Relaxed crystal structures

MnGaP2 (I-42d), relaxed in r2SCAN:
{"group": "I-42d", "cell": {"a": 5.507, "c": 10.817}, "sites": [["Mn", "4a", 0, 0, 0], ["Ga", "4b", 0, 0, 0.5], ["P", "8d", 0.2517, 0.25, 0.125]]}

Li4Mn2P3 (Imm2), relaxed in r2SCAN:
{"group": "Imm2", "cell": {"a": 12.209, "b": 4.104, "c": 5.805}, "sites": [["Li", "2a", 0, 0, 0.0057], ["Mn", "4c", 0.3315, 0, -0.0112], ["Li", "2a", 0, 0, 0.5], ["Li", "4c", 0.3428, 0, 0.4857], ["P", "2b", 0, 0.5, 0.2659], ["P", "4c", 0.1744, 0, 0.7301]]}

Li7Mn3P5 (C2), relaxed in r2SCAN:
{"group": "C2", "cell": {"a": 12.961, "b": 5.816, "c": 9.2, "beta": 134.99}, "sites": [["Mn", "2a", 0, 0, 0], ["Mn", "4c", 0.1996, 0.0121, 0.801], ["Li", "4c", 0.4003, 0.0162, 0.6019], ["Li", "2a", 0, 0.5039, 0], ["Li", "4c", 0.1871, 0.5114, 0.7827], ["Li", "4c", 0.3915, 0.5141, 0.5953], ["P", "2b", 0, 0.7895, 0.5], ["P", "4c", 0.1079, 0.2467, 0.9137], ["P", "4c", 0.302, 0.2595, 0.7147]]}

Li4Mn2P3 (C222), relaxed in r2SCAN:
{"group": "C222", "cell": {"a": 5.757, "b": 17.318, "c": 5.844}, "sites": [["Mn", "2a", 0, 0, 0], ["Mn", "2b", 0.5, 0, 0], ["Mn", "4g", 0, 0.1671, 0], ["Li", "4g", 0, 0.3342, 0], ["Li", "2d", 0, 0, 0.5], ["Li", "2c", 0.5, 0, 0.5], ["Li", "4h", 0, 0.1669, 0.5], ["Li", "4h", 0, 0.3348, 0.5], ["P", "8l", 0.2444, 0.0817, 0.2304], ["P", "4k", 0.25, 0.25, 0.7691]]}

Na2MnP2 (Ibam), relaxed in r2SCAN:
{"group": "Ibam", "cell": {"a": 6.268, "b": 11.741, "c": 5.724}, "sites": [["Mn", "4a", 0, 0, 0.25], ["Na", "8j", 0.3371, 0.148, 0], ["P", "8j", 0.1927, 0.8975, 0]]}

Li4Mn2P3 (C2), relaxed in r2SCAN:
{"group": "C2", "cell": {"a": 17.304, "b": 5.76, "c": 8.209, "beta": 134.62}, "sites": [["Mn", "2a", 0, -0.0008, 0], ["Mn", "2a", 0, 0.5, 0], ["Mn", "4c", 0.1667, -0.0001, -0.0005], ["Li", "4c", 0.3347, 0.0003, 0.0006], ["Li", "2b", 0, 0.0049, 0.5], ["Li", "2b", 0, 0.5049, 0.5], ["Li", "4c", 0.1702, -0.0029, 0.5088], ["Li", "4c", 0.3335, -0.0031, 0.5004], ["P", "4c", 0.1584, 0.242, 0.2307], ["P", "4c", 0.9957, 0.7566, 0.232], ["P", "4c", 0.1735, 0.2508, 0.771]]}
